Relaxed structures from a DFT study of an adlayer of N(CH3)2 on Al/Sc-terminated Al3Sc(111)

They can include metastable forms and reference structures, such as a clean host or a free molecule. Learned potentials proposed many of the starting structures, and made any amorphous part.

A slab (Al48C2H6NSc16), relaxed in rev-vdW-DF2 with the first 32 atoms held:
73
Lattice="11.5808 0 0 -5.7904 10.0292 0 0 0 25" pbc="T T F"
Sc 0 0 6
Al 2.895 0 6
Sc 5.79 0 6
Al 8.686 0 6
Al -1.448 2.507 6
Al 1.448 2.507 6
Al 4.343 2.507 6
Al 7.238 2.507 6
Sc -2.895 5.015 6
Al 0 5.015 6
Sc 2.895 5.015 6
Al 5.79 5.015 6
Al -4.343 7.522 6
Al -1.448 7.522 6
Al 1.448 7.522 6
Al 4.343 7.522 6
Al 1.448 0.836 8.364
Al 4.343 0.836 8.364
Al 7.238 0.836 8.364
Al 10.133 0.836 8.364
Sc 0 3.343 8.364
Al 2.895 3.343 8.364
Sc 5.79 3.343 8.364
Al 8.686 3.343 8.364
Al -1.448 5.85 8.364
Al 1.448 5.85 8.364
Al 4.343 5.85 8.364
Al 7.238 5.85 8.364
Sc -2.895 8.358 8.364
Al 0 8.358 8.364
Sc 2.895 8.358 8.364
Al 5.79 8.358 8.364
Sc 2.896 1.682 10.717
Sc 8.669 1.696 10.684
Al -2.881 6.686 10.711
Sc 0.007 6.684 10.733
Al 1.437 9.193 10.728
Al -0.006 1.674 10.811
Al 5.776 1.719 10.763
Al 1.409 4.147 10.768
Al -1.414 4.159 10.76
Al 4.354 4.181 10.765
Al 7.192 4.169 10.765
Al 2.876 6.708 10.75
Sc 5.772 6.708 10.79
Al -4.35 9.217 10.76
Al -1.506 9.163 10.782
Al 4.306 9.18 10.831
Sc 5.764 0.001 13.039
Al 8.568 0.021 13.022
Sc -2.883 4.995 13.037
Al -4.142 7.527 12.998
Sc 2.878 4.997 13.05
Al -1.433 2.517 13.206
Al -0.008 4.963 13.244
Al 5.756 4.972 13.241
Al 1.487 7.536 13.232
Al -2.896 10.016 13.237
Al 1.425 2.498 13.272
Al 4.346 2.52 13.251
Al 7.208 2.519 13.262
Al -1.412 7.506 13.282
Sc 5.759 9.942 13.264
Al 4.265 7.468 13.467
N 5.039 8.561 14.958
H 6.706 7.228 15.24
H 3.308 9.767 15.384
C 6.003 7.845 15.824
C 4.084 9.185 15.904
H 6.6 8.556 16.421
H 5.478 7.162 16.52
H 3.573 8.42 16.519
H 4.616 9.873 16.585

A slab (Al48C2H6NSc16), relaxed in rev-vdW-DF2 with the first 32 atoms held:
73
Lattice="11.5808 0 0 -5.7904 10.0292 0 0 0 25" pbc="T T F"
Sc 0 0 6
Al 2.895 0 6
Sc 5.79 0 6
Al 8.686 0 6
Al -1.448 2.507 6
Al 1.448 2.507 6
Al 4.343 2.507 6
Al 7.238 2.507 6
Sc -2.895 5.015 6
Al 0 5.015 6
Sc 2.895 5.015 6
Al 5.79 5.015 6
Al -4.343 7.522 6
Al -1.448 7.522 6
Al 1.448 7.522 6
Al 4.343 7.522 6
Al 1.448 0.836 8.364
Al 4.343 0.836 8.364
Al 7.238 0.836 8.364
Al 10.133 0.836 8.364
Sc 0 3.343 8.364
Al 2.895 3.343 8.364
Sc 5.79 3.343 8.364
Al 8.686 3.343 8.364
Al -1.448 5.85 8.364
Al 1.448 5.85 8.364
Al 4.343 5.85 8.364
Al 7.238 5.85 8.364
Sc -2.895 8.358 8.364
Al 0 8.358 8.364
Sc 2.895 8.358 8.364
Al 5.79 8.358 8.364
Al 0.014 1.671 10.711
Sc 2.902 1.669 10.733
Al 4.332 4.178 10.728
Sc 0.001 6.696 10.717
Sc 5.774 6.711 10.684
Al 5.771 1.692 10.75
Sc 8.667 1.693 10.789
Al 1.389 4.149 10.782
Al -1.455 4.203 10.76
Al 7.201 4.165 10.831
Al -2.902 6.689 10.812
Al 2.881 6.734 10.763
Al -4.309 9.174 10.76
Al -1.486 9.162 10.768
Al 1.459 9.195 10.766
Al 4.297 9.184 10.765
Al -1.248 2.511 12.997
Sc 2.869 5.015 13.039
Al 5.673 5.038 13.023
Sc -5.778 10.01 13.037
Sc -0.018 10.012 13.05
Al 4.383 2.521 13.231
Al -0.001 5.002 13.236
Al -4.329 7.531 13.207
Al -2.904 9.978 13.244
Al 2.861 9.987 13.243
Al 1.482 2.492 13.281
Sc 8.652 4.928 13.264
Al -1.47 7.513 13.272
Al 1.45 7.535 13.25
Al 4.312 7.534 13.262
Al 7.165 2.45 13.467
N 7.927 3.549 14.96
H 9.632 2.264 15.244
H 6.155 4.696 15.384
C 8.905 2.854 15.826
C 6.957 4.151 15.905
H 9.475 3.579 16.434
H 8.396 2.15 16.513
H 6.479 3.375 16.533
H 7.468 4.866 16.574

A slab (Al48C2H6NSc16), relaxed in rev-vdW-DF2 with the first 32 atoms held:
73
Lattice="11.5808 0 0 -5.7904 10.0292 0 0 0 25" pbc="T T F"
Sc 0 0 6
Al 2.895 0 6
Sc 5.79 0 6
Al 8.686 0 6
Al -1.448 2.507 6
Al 1.448 2.507 6
Al 4.343 2.507 6
Al 7.238 2.507 6
Sc -2.895 5.015 6
Al 0 5.015 6
Sc 2.895 5.015 6
Al 5.79 5.015 6
Al -4.343 7.522 6
Al -1.448 7.522 6
Al 1.448 7.522 6
Al 4.343 7.522 6
Al 1.448 0.836 8.364
Al 4.343 0.836 8.364
Al 7.238 0.836 8.364
Al 10.133 0.836 8.364
Sc 0 3.343 8.364
Al 2.895 3.343 8.364
Sc 5.79 3.343 8.364
Al 8.686 3.343 8.364
Al -1.448 5.85 8.364
Al 1.448 5.85 8.364
Al 4.343 5.85 8.364
Al 7.238 5.85 8.364
Sc -2.895 8.358 8.364
Al 0 8.358 8.364
Sc 2.895 8.358 8.364
Al 5.79 8.358 8.364
Sc 2.888 1.683 10.718
Sc 8.694 1.693 10.692
Al -2.915 6.696 10.714
Al 2.91 6.708 10.746
Sc 5.778 6.682 10.733
Al 4.343 9.192 10.734
Al 0.009 1.723 10.763
Al 5.786 1.671 10.81
Al 4.378 4.148 10.767
Al -1.415 4.174 10.752
Al 1.433 4.181 10.76
Al 7.195 4.161 10.756
Sc 0.011 6.706 10.782
Al -4.297 9.168 10.778
Al -1.449 9.212 10.783
Al 1.471 9.18 10.826
Sc 0.027 0.01 13.043
Sc 2.91 5.004 13.046
Sc 8.671 5.01 13.024
Al -1.65 7.526 13.023
Al 3.015 10.019 13.013
Al 7.218 2.557 13.164
Al 0.019 4.978 13.206
Al 2.883 0.002 13.252
Al -1.43 2.529 13.27
Al 1.445 2.519 13.269
Al 4.364 2.51 13.279
Al 5.786 4.975 13.25
Al 4.326 7.526 13.256
Al 7.208 7.527 13.278
Sc 0.033 9.944 13.286
Al 1.561 7.506 13.427
N 0.595 8.466 14.905
H 7.192 0.432 15.124
H -0.601 6.746 15.308
C 1.254 9.513 15.703
C -0.121 7.58 15.843
H 2.267 9.226 16.042
H -0.912 8.136 16.379
H 0.573 7.145 16.585
H 0.637 9.775 16.579

A slab (Al48C4H12N2Sc16), relaxed in rev-vdW-DF2 with the first 32 atoms held:
82
Lattice="11.5808 0 0 -5.7904 10.0292 0 0 0 25" pbc="T T F"
Sc 0 0 6
Al 2.895 0 6
Sc 5.79 0 6
Al 8.686 0 6
Al -1.448 2.507 6
Al 1.448 2.507 6
Al 4.343 2.507 6
Al 7.238 2.507 6
Sc -2.895 5.015 6
Al 0 5.015 6
Sc 2.895 5.015 6
Al 5.79 5.015 6
Al -4.343 7.522 6
Al -1.448 7.522 6
Al 1.448 7.522 6
Al 4.343 7.522 6
Al 1.448 0.836 8.364
Al 4.343 0.836 8.364
Al 7.238 0.836 8.364
Al 10.133 0.836 8.364
Sc 0 3.343 8.364
Al 2.895 3.343 8.364
Sc 5.79 3.343 8.364
Al 8.686 3.343 8.364
Al -1.448 5.85 8.364
Al 1.448 5.85 8.364
Al 4.343 5.85 8.364
Al 7.238 5.85 8.364
Sc -2.895 8.358 8.364
Al 0 8.358 8.364
Sc 2.895 8.358 8.364
Al 5.79 8.358 8.364
Sc 2.906 1.706 10.681
Sc 8.696 1.706 10.682
Al -2.904 6.669 10.687
Al 2.887 6.669 10.688
Al -1.432 9.234 10.736
Al 4.359 9.234 10.736
Al 0.016 1.689 10.808
Al 5.806 1.689 10.807
Al -1.403 4.159 10.757
Al 1.411 4.172 10.763
Al 4.387 4.159 10.757
Al 7.201 4.172 10.763
Sc -0.003 6.708 10.802
Sc 5.787 6.708 10.802
Al -4.292 9.171 10.829
Al 1.499 9.172 10.829
Al 2.988 0.057 13.042
Al 8.779 0.056 13.042
Sc 2.89 4.972 13.03
Sc 8.681 4.972 13.03
Al -1.694 7.525 12.99
Al 4.097 7.525 12.991
Al 1.451 2.491 13.231
Al 7.241 2.491 13.23
Al 0.015 4.942 13.248
Al 5.805 4.942 13.248
Sc -5.734 9.94 13.249
Sc 0.056 9.94 13.248
Al -1.407 2.504 13.283
Al 4.384 2.504 13.283
Al 1.434 7.415 13.479
Al 7.223 7.414 13.478
N 0.738 8.546 14.972
N 6.531 8.546 14.972
H -1.075 7.417 15.254
H 4.71 7.429 15.257
H -3.176 9.505 15.396
H 2.606 9.516 15.398
C -0.287 7.923 15.835
C 5.505 7.925 15.837
C -4.04 9.069 15.919
C 1.744 9.076 15.92
H 0.162 7.159 16.5
H 5.952 7.154 16.495
H -0.777 8.684 16.47
H 5.024 8.686 16.479
H -3.666 8.264 16.582
H 2.121 8.274 16.584
H -4.478 9.859 16.556
H 1.299 9.864 16.555

A slab (Al48C4H12N2Sc16), relaxed in rev-vdW-DF2 with the first 32 atoms held:
82
Lattice="11.5808 0 0 -5.7904 10.0292 0 0 0 25" pbc="T T F"
Sc 0 0 6
Al 2.895 0 6
Sc 5.79 0 6
Al 8.686 0 6
Al -1.448 2.507 6
Al 1.448 2.507 6
Al 4.343 2.507 6
Al 7.238 2.507 6
Sc -2.895 5.015 6
Al 0 5.015 6
Sc 2.895 5.015 6
Al 5.79 5.015 6
Al -4.343 7.522 6
Al -1.448 7.522 6
Al 1.448 7.522 6
Al 4.343 7.522 6
Al 1.448 0.836 8.364
Al 4.343 0.836 8.364
Al 7.238 0.836 8.364
Al 10.133 0.836 8.364
Sc 0 3.343 8.364
Al 2.895 3.343 8.364
Sc 5.79 3.343 8.364
Al 8.686 3.343 8.364
Al -1.448 5.85 8.364
Al 1.448 5.85 8.364
Al 4.343 5.85 8.364
Al 7.238 5.85 8.364
Sc -2.895 8.358 8.364
Al 0 8.358 8.364
Sc 2.895 8.358 8.364
Al 5.79 8.358 8.364
Al 0.014 1.636 10.736
Sc 2.906 1.672 10.732
Al 5.759 1.702 10.743
Sc 8.657 1.713 10.746
Al 4.319 4.19 10.727
Al -2.882 6.65 10.736
Sc 0.011 6.687 10.732
Al 2.864 6.717 10.743
Sc 5.762 6.728 10.746
Al 1.423 9.204 10.727
Al 1.385 4.13 10.777
Al -1.441 4.189 10.754
Al 7.184 4.168 10.827
Al -1.51 9.145 10.777
Al -4.336 9.204 10.754
Al 4.289 9.183 10.827
Al 8.526 0.011 13.03
Al -1.256 2.478 12.978
Sc 2.841 4.995 13.034
Al 5.631 5.026 13.03
Al -4.152 7.493 12.978
Sc -0.054 10.009 13.034
Al 4.359 2.516 13.244
Sc 8.674 4.898 13.231
Al -0.01 4.964 13.24
Al 1.463 7.531 13.244
Sc 5.779 9.912 13.231
Al -2.905 9.979 13.24
Al 1.469 2.466 13.299
Al -1.427 7.48 13.299
Al 7.127 2.451 13.449
Al 4.232 7.466 13.449
N 7.928 3.534 14.939
N 5.033 8.55 14.94
H 9.587 2.2 15.221
H 6.69 7.214 15.222
H 6.197 4.74 15.354
H 3.302 9.756 15.354
C 8.876 2.807 15.807
C 5.981 7.821 15.808
C 6.98 4.171 15.879
C 4.086 9.188 15.879
H 9.47 3.51 16.42
H 6.575 8.524 16.42
H 8.339 2.12 16.492
H 6.467 3.416 16.507
H 5.443 7.135 16.492
H 3.574 8.433 16.509
H 4.62 9.886 16.549
H 7.514 4.869 16.55

A slab (Al48C4H12N2Sc16), relaxed in rev-vdW-DF2 with the first 32 atoms held:
82
Lattice="11.5808 0 0 -5.7904 10.0292 0 0 0 25" pbc="T T F"
Sc 0 0 6
Al 2.895 0 6
Sc 5.79 0 6
Al 8.686 0 6
Al -1.448 2.507 6
Al 1.448 2.507 6
Al 4.343 2.507 6
Al 7.238 2.507 6
Sc -2.895 5.015 6
Al 0 5.015 6
Sc 2.895 5.015 6
Al 5.79 5.015 6
Al -4.343 7.522 6
Al -1.448 7.522 6
Al 1.448 7.522 6
Al 4.343 7.522 6
Al 1.448 0.836 8.364
Al 4.343 0.836 8.364
Al 7.238 0.836 8.364
Al 10.133 0.836 8.364
Sc 0 3.343 8.364
Al 2.895 3.343 8.364
Sc 5.79 3.343 8.364
Al 8.686 3.343 8.364
Al -1.448 5.85 8.364
Al 1.448 5.85 8.364
Al 4.343 5.85 8.364
Al 7.238 5.85 8.364
Sc -2.895 8.358 8.364
Al 0 8.358 8.364
Sc 2.895 8.358 8.364
Al 5.79 8.358 8.364
Sc 5.773 6.662 10.648
Sc 2.905 1.667 10.728
Al -1.478 4.194 10.715
Al 1.43 4.152 10.716
Al 2.878 6.697 10.725
Sc 8.683 1.637 10.782
Al 0.01 1.69 10.769
Al 5.804 1.703 10.77
Al 4.386 4.137 10.75
Al 7.23 4.167 10.808
Al -2.909 6.736 10.826
Sc -0.028 6.71 10.799
Al -4.376 9.214 10.762
Al -1.495 9.202 10.751
Al 1.43 9.178 10.75
Al 4.295 9.178 10.818
Al -1.392 2.658 12.998
Al 0.108 4.894 13.007
Sc 2.913 4.986 13.01
Al 4.309 7.422 13.03
Al 7.143 7.615 13.01
Sc 5.769 0.015 13.053
Sc 11.473 0.041 13.245
Al 4.362 2.528 13.247
Al 5.78 4.987 13.21
Sc -2.855 5.111 13.243
Al 1.473 7.592 13.231
Al 1.47 2.497 13.261
Al 7.203 2.518 13.278
Al -2.921 10 13.255
Al -1.476 7.619 13.466
Al 2.807 10.019 13.491
N 9.939 0.079 14.983
N -2.027 6.4 14.969
H -0.056 5.576 15.249
H 9.698 2.195 15.288
H -3.912 7.339 15.397
H 4.245 7.998 15.39
C -0.933 5.906 15.831
C 9.839 1.265 15.863
C -3.035 6.928 15.918
C 4.195 8.962 15.918
H -1.269 5.046 16.441
H 10.758 1.382 16.466
H -0.581 6.698 16.52
H -2.607 7.734 16.546
H 8.979 1.175 16.555
H -3.388 6.123 16.588
H 3.298 8.94 16.568
H 5.086 9.034 16.569

A slab (Al48C4H12N2Sc16), relaxed in rev-vdW-DF2 with the first 32 atoms held:
82
Lattice="11.5808 0 0 -5.7904 10.0292 0 0 0 25" pbc="T T F"
Sc 0 0 6
Al 2.895 0 6
Sc 5.79 0 6
Al 8.686 0 6
Al -1.448 2.507 6
Al 1.448 2.507 6
Al 4.343 2.507 6
Al 7.238 2.507 6
Sc -2.895 5.015 6
Al 0 5.015 6
Sc 2.895 5.015 6
Al 5.79 5.015 6
Al -4.343 7.522 6
Al -1.448 7.522 6
Al 1.448 7.522 6
Al 4.343 7.522 6
Al 1.448 0.836 8.364
Al 4.343 0.836 8.364
Al 7.238 0.836 8.364
Al 10.133 0.836 8.364
Sc 0 3.343 8.364
Al 2.895 3.343 8.364
Sc 5.79 3.343 8.364
Al 8.686 3.343 8.364
Al -1.448 5.85 8.364
Al 1.448 5.85 8.364
Al 4.343 5.85 8.364
Al 7.238 5.85 8.364
Sc -2.895 8.358 8.364
Al 0 8.358 8.364
Sc 2.895 8.358 8.364
Al 5.79 8.358 8.364
Sc 2.934 1.667 10.689
Al -1.486 4.197 10.732
Al 1.472 4.173 10.699
Sc 5.763 6.684 10.676
Al -1.487 9.189 10.746
Al 1.417 9.183 10.711
Al 4.337 9.191 10.748
Al 0.003 1.739 10.838
Al 5.814 1.733 10.763
Sc 8.706 1.676 10.782
Al 4.396 4.165 10.754
Al 7.248 4.188 10.816
Al -2.919 6.742 10.826
Sc -0.042 6.675 10.81
Al 2.878 6.757 10.775
Al -4.371 9.222 10.763
Sc 5.766 0.021 13.028
Al 0.063 4.786 13.009
Sc 2.923 5.028 13.02
Al 7.136 7.626 13.042
Al 2.79 9.879 12.988
Al 1.596 2.528 13.067
Sc 11.504 0.089 13.228
Al 4.4 2.558 13.244
Al 5.787 5.03 13.218
Al 4.312 7.525 13.248
Al -2.91 10 13.212
Al 7.226 2.569 13.283
Sc -2.852 5.115 13.254
Al 1.42 7.536 13.26
Al 10.076 2.569 13.468
Al -1.474 7.634 13.47
N 10.685 1.389 14.968
N -2.005 6.428 14.975
H -0.023 5.638 15.242
H 8.773 0.436 15.25
H 0.887 2.511 15.398
H -3.892 7.359 15.408
C 9.625 0.825 15.832
C -0.897 5.959 15.832
C 0.086 1.964 15.915
C -3.014 6.946 15.926
H 4.228 10.019 16.44
H 0.559 1.167 16.518
H 9.222 1.593 16.52
H -1.217 5.1 16.451
H -0.552 6.762 16.511
H -0.407 2.67 16.613
H -3.368 6.137 16.59
H -2.589 7.748 16.56

A slab (Al48C6H18N3Sc16), relaxed in rev-vdW-DF2 with the first 32 atoms held:
91
Lattice="11.5808 0 0 -5.7904 10.0292 0 0 0 25" pbc="T T F"
Sc 0 0 6
Al 2.895 0 6
Sc 5.79 0 6
Al 8.686 0 6
Al -1.448 2.507 6
Al 1.448 2.507 6
Al 4.343 2.507 6
Al 7.238 2.507 6
Sc -2.895 5.015 6
Al 0 5.015 6
Sc 2.895 5.015 6
Al 5.79 5.015 6
Al -4.343 7.522 6
Al -1.448 7.522 6
Al 1.448 7.522 6
Al 4.343 7.522 6
Al 1.448 0.836 8.364
Al 4.343 0.836 8.364
Al 7.238 0.836 8.364
Al 10.133 0.836 8.364
Sc 0 3.343 8.364
Al 2.895 3.343 8.364
Sc 5.79 3.343 8.364
Al 8.686 3.343 8.364
Al -1.448 5.85 8.364
Al 1.448 5.85 8.364
Al 4.343 5.85 8.364
Al 7.238 5.85 8.364
Sc -2.895 8.358 8.364
Al 0 8.358 8.364
Sc 2.895 8.358 8.364
Al 5.79 8.358 8.364
Al -0.003 1.624 10.707
Al 5.802 1.67 10.686
Al 1.451 4.207 10.728
Al 7.273 4.23 10.735
Sc 0.001 6.712 10.696
Al 2.896 6.667 10.733
Sc 5.819 6.739 10.737
Al -1.449 9.202 10.724
Sc 2.906 1.717 10.767
Sc 8.687 1.696 10.797
Al -1.389 4.143 10.816
Al 4.411 4.163 10.821
Al -2.858 6.69 10.778
Al -4.293 9.178 10.805
Al 1.517 9.158 10.765
Al 4.333 9.213 10.765
Al 1.197 2.483 12.976
Al 7.028 2.505 12.999
Al 0.094 5.039 13.042
Al 5.929 5.064 13.045
Al 4.163 7.472 12.99
Al -2.768 9.999 13.029
Sc 0.028 9.986 13.012
Sc -2.806 4.896 13.242
Sc 2.926 4.895 13.21
Al -1.451 7.5 13.228
Sc 5.812 9.878 13.227
Al 1.443 7.491 13.308
Al 2.904 9.955 13.262
Al 10.121 2.345 13.497
Al 4.374 2.41 13.459
Al -4.202 7.444 13.471
N 3.635 3.522 14.953
N 9.46 3.502 14.984
N 6.56 8.515 14.956
H 1.889 2.3 15.235
H 4.93 7.15 15.243
H 7.613 2.433 15.272
H -0.221 4.409 15.4
H 5.449 4.59 15.375
H -3.322 9.767 15.364
C 2.648 2.847 15.819
C 5.622 7.779 15.826
C 8.415 2.919 15.85
C -1.1 4.009 15.927
C 4.614 4.098 15.898
C -4.095 9.186 15.892
H 5.01 8.478 16.425
H 3.142 2.114 16.488
H 8.839 2.149 16.525
H 2.115 3.58 16.452
H 7.947 3.702 16.476
H -1.517 4.822 16.55
H 4.129 4.851 16.547
H 6.168 7.112 16.524
H -3.569 8.452 16.535
H -0.753 3.203 16.605
H 5.046 3.315 16.553
H -4.649 9.88 16.55

A slab (Al48C6H18N3Sc16), relaxed in rev-vdW-DF2 with the first 32 atoms held:
91
Lattice="11.5808 0 0 -5.7904 10.0292 0 0 0 25" pbc="T T F"
Sc 0 0 6
Al 2.895 0 6
Sc 5.79 0 6
Al 8.686 0 6
Al -1.448 2.507 6
Al 1.448 2.507 6
Al 4.343 2.507 6
Al 7.238 2.507 6
Sc -2.895 5.015 6
Al 0 5.015 6
Sc 2.895 5.015 6
Al 5.79 5.015 6
Al -4.343 7.522 6
Al -1.448 7.522 6
Al 1.448 7.522 6
Al 4.343 7.522 6
Al 1.448 0.836 8.364
Al 4.343 0.836 8.364
Al 7.238 0.836 8.364
Al 10.133 0.836 8.364
Sc 0 3.343 8.364
Al 2.895 3.343 8.364
Sc 5.79 3.343 8.364
Al 8.686 3.343 8.364
Al -1.448 5.85 8.364
Al 1.448 5.85 8.364
Al 4.343 5.85 8.364
Al 7.238 5.85 8.364
Sc -2.895 8.358 8.364
Al 0 8.358 8.364
Sc 2.895 8.358 8.364
Al 5.79 8.358 8.364
Sc 8.636 1.679 10.734
Al 1.397 4.181 10.742
Al 4.299 4.183 10.7
Al 7.24 4.202 10.721
Sc 0.041 6.679 10.685
Al -4.362 9.202 10.729
Al -1.39 9.208 10.722
Al 1.462 9.19 10.741
Al 4.394 9.201 10.741
Al -0.036 1.741 10.82
Sc 2.827 1.655 10.759
Al 5.769 1.75 10.833
Al -1.491 4.22 10.763
Sc 5.824 6.684 10.804
Al -2.874 6.77 10.832
Al 2.923 6.775 10.772
Al 4.181 2.588 13.045
Al 10.029 2.664 13.046
Al 5.708 4.83 13.013
Sc 2.86 5.067 13.016
Al -2.8 9.828 12.996
Al 3.011 9.913 12.964
Al -1.282 7.571 13.074
Sc 0.082 0.098 13.216
Sc 5.888 0.085 13.198
Al -0.022 5.028 13.23
Sc -2.962 5.142 13.219
Al 1.512 7.571 13.234
Al 4.376 7.562 13.301
Al 7.256 2.601 13.434
Al 1.382 2.664 13.458
Al -4.36 7.616 13.473
N 6.675 1.398 14.937
N 0.896 1.421 14.953
N 7.8 6.449 14.987
H 8.618 0.522 15.225
H 2.907 0.724 15.221
H 5.867 5.549 15.274
H -1.047 2.23 15.375
H 4.839 2.436 15.354
H -1.976 7.536 15.41
C 7.754 0.885 15.806
C 2.021 1.008 15.813
C -0.143 1.879 15.897
C 5.676 1.945 15.877
C 6.73 5.916 15.853
C -2.79 7.01 15.93
H 7.394 0.04 16.422
H 1.743 0.135 16.433
H 5.257 1.141 16.51
H 8.123 1.677 16.489
H 2.325 1.83 16.493
H 0.221 2.717 16.524
H 6.13 2.701 16.548
H 7.105 5.073 16.464
H -2.333 6.206 16.537
H 6.348 6.695 16.542
H -0.442 1.053 16.57
H -3.267 7.73 16.625

A slab (Al48C6H18N3Sc16), relaxed in rev-vdW-DF2 with the first 32 atoms held:
91
Lattice="11.5808 0 0 -5.7904 10.0292 0 0 0 25" pbc="T T F"
Sc 0 0 6
Al 2.895 0 6
Sc 5.79 0 6
Al 8.686 0 6
Al -1.448 2.507 6
Al 1.448 2.507 6
Al 4.343 2.507 6
Al 7.238 2.507 6
Sc -2.895 5.015 6
Al 0 5.015 6
Sc 2.895 5.015 6
Al 5.79 5.015 6
Al -4.343 7.522 6
Al -1.448 7.522 6
Al 1.448 7.522 6
Al 4.343 7.522 6
Al 1.448 0.836 8.364
Al 4.343 0.836 8.364
Al 7.238 0.836 8.364
Al 10.133 0.836 8.364
Sc 0 3.343 8.364
Al 2.895 3.343 8.364
Sc 5.79 3.343 8.364
Al 8.686 3.343 8.364
Al -1.448 5.85 8.364
Al 1.448 5.85 8.364
Al 4.343 5.85 8.364
Al 7.238 5.85 8.364
Sc -2.895 8.358 8.364
Al 0 8.358 8.364
Sc 2.895 8.358 8.364
Al 5.79 8.358 8.364
Sc 5.789 6.684 10.618
Al -0.003 1.674 10.719
Al -1.451 4.186 10.714
Al 1.448 4.174 10.721
Sc 8.674 1.633 10.788
Sc 2.929 1.688 10.786
Al 5.82 1.691 10.756
Al 4.387 4.143 10.805
Al 7.261 4.179 10.757
Al -2.891 6.747 10.808
Sc -0.027 6.715 10.796
Al 2.882 6.666 10.761
Al -4.359 9.219 10.755
Al -1.48 9.216 10.758
Al 1.443 9.162 10.756
Al 4.286 9.173 10.81
Al 1.315 2.464 13.008
Al -1.416 2.655 12.995
Al 0.104 4.916 13.004
Al 5.891 5.029 12.995
Al 4.312 7.415 13.008
Al 7.16 7.611 13.003
Sc 5.791 0.003 13.064
Sc 11.464 0.015 13.216
Sc 2.946 4.908 13.221
Sc -2.826 5.116 13.213
Al 7.196 2.518 13.254
Al 1.487 7.566 13.259
Al -2.888 9.993 13.261
Al 4.421 2.483 13.487
Al -1.447 7.604 13.481
Al 2.823 9.997 13.483
N 9.96 0.066 14.98
N 3.66 3.592 14.99
N -2.035 6.393 14.98
H 9.745 2.185 15.282
H 1.957 2.317 15.304
H -0.085 5.535 15.282
H 5.42 4.76 15.384
H -3.905 7.368 15.388
H 4.25 7.987 15.389
C 9.874 1.253 15.856
C 2.692 2.909 15.874
C 4.627 4.218 15.919
C -0.962 5.877 15.856
C -3.049 6.924 15.918
C 4.209 8.951 15.918
H 9.013 1.175 16.549
H 10.793 1.359 16.463
H 2.132 3.643 16.482
H -1.323 5.02 16.456
H 3.208 2.213 16.565
H 5.114 3.458 16.562
H 4.111 4.941 16.578
H -3.435 6.114 16.564
H -0.607 6.66 16.555
H -2.618 7.707 16.573
H 3.313 8.938 16.571
H 5.102 9.018 16.567

A slab (Al48C6H18N3Sc16), relaxed in rev-vdW-DF2 with the first 32 atoms held:
91
Lattice="11.5808 0 0 -5.7904 10.0292 0 0 0 25" pbc="T T F"
Sc 0 0 6
Al 2.895 0 6
Sc 5.79 0 6
Al 8.686 0 6
Al -1.448 2.507 6
Al 1.448 2.507 6
Al 4.343 2.507 6
Al 7.238 2.507 6
Sc -2.895 5.015 6
Al 0 5.015 6
Sc 2.895 5.015 6
Al 5.79 5.015 6
Al -4.343 7.522 6
Al -1.448 7.522 6
Al 1.448 7.522 6
Al 4.343 7.522 6
Al 1.448 0.836 8.364
Al 4.343 0.836 8.364
Al 7.238 0.836 8.364
Al 10.133 0.836 8.364
Sc 0 3.343 8.364
Al 2.895 3.343 8.364
Sc 5.79 3.343 8.364
Al 8.686 3.343 8.364
Al -1.448 5.85 8.364
Al 1.448 5.85 8.364
Al 4.343 5.85 8.364
Al 7.238 5.85 8.364
Sc -2.895 8.358 8.364
Al 0 8.358 8.364
Sc 2.895 8.358 8.364
Al 5.79 8.358 8.364
Sc 2.941 1.643 10.737
Al -1.476 4.167 10.676
Al 1.484 4.155 10.731
Al 4.346 4.23 10.733
Al -2.892 6.715 10.729
Sc 5.829 6.706 10.688
Al 1.392 9.209 10.719
Al 4.363 9.2 10.729
Al 0.015 1.718 10.838
Al 5.807 1.69 10.752
Sc 8.704 1.664 10.801
Al 7.186 4.147 10.771
Sc 0.028 6.643 10.76
Al 2.898 6.764 10.823
Al -4.342 9.21 10.781
Al -1.468 9.168 10.814
Al 4.407 2.721 13.005
Al -0.135 4.767 12.979
Sc 8.63 5.018 13.01
Al 2.739 9.841 13.004
Al 1.55 2.542 13.084
Al -1.482 7.456 13.063
Al 4.423 7.593 13.051
Sc 5.642 0.052 13.228
Sc 11.493 0.098 13.244
Sc 2.822 5.138 13.209
Al 5.761 5.089 13.238
Al -4.329 7.604 13.246
Al 7.173 2.569 13.263
Al 1.316 7.576 13.43
Al 2.785 0.018 13.456
Al 9.976 2.541 13.502
N 1.944 6.425 14.946
N 4.088 0.124 14.98
N 10.631 1.399 14.998
H 3.872 2.251 15.245
H 0.053 5.428 15.219
H 8.803 0.295 15.282
H 0.753 2.63 15.422
H 3.698 7.583 15.387
H -1.73 8.054 15.43
C 4.015 1.329 15.833
C 0.891 5.843 15.803
C 9.606 0.778 15.863
C -0.024 2.055 15.946
C 2.887 7.047 15.901
C -1.711 9.028 15.938
H 4.942 1.452 16.422
H 1.3 5.025 16.426
H 10.06 0.004 16.509
H 3.165 1.262 16.542
H 9.124 1.532 16.517
H 3.351 6.277 16.545
H 0.463 6.605 16.484
H 0.482 1.301 16.578
H -0.57 2.749 16.616
H 2.365 7.771 16.559
H -2.597 9.076 16.602
H -0.807 9.058 16.577
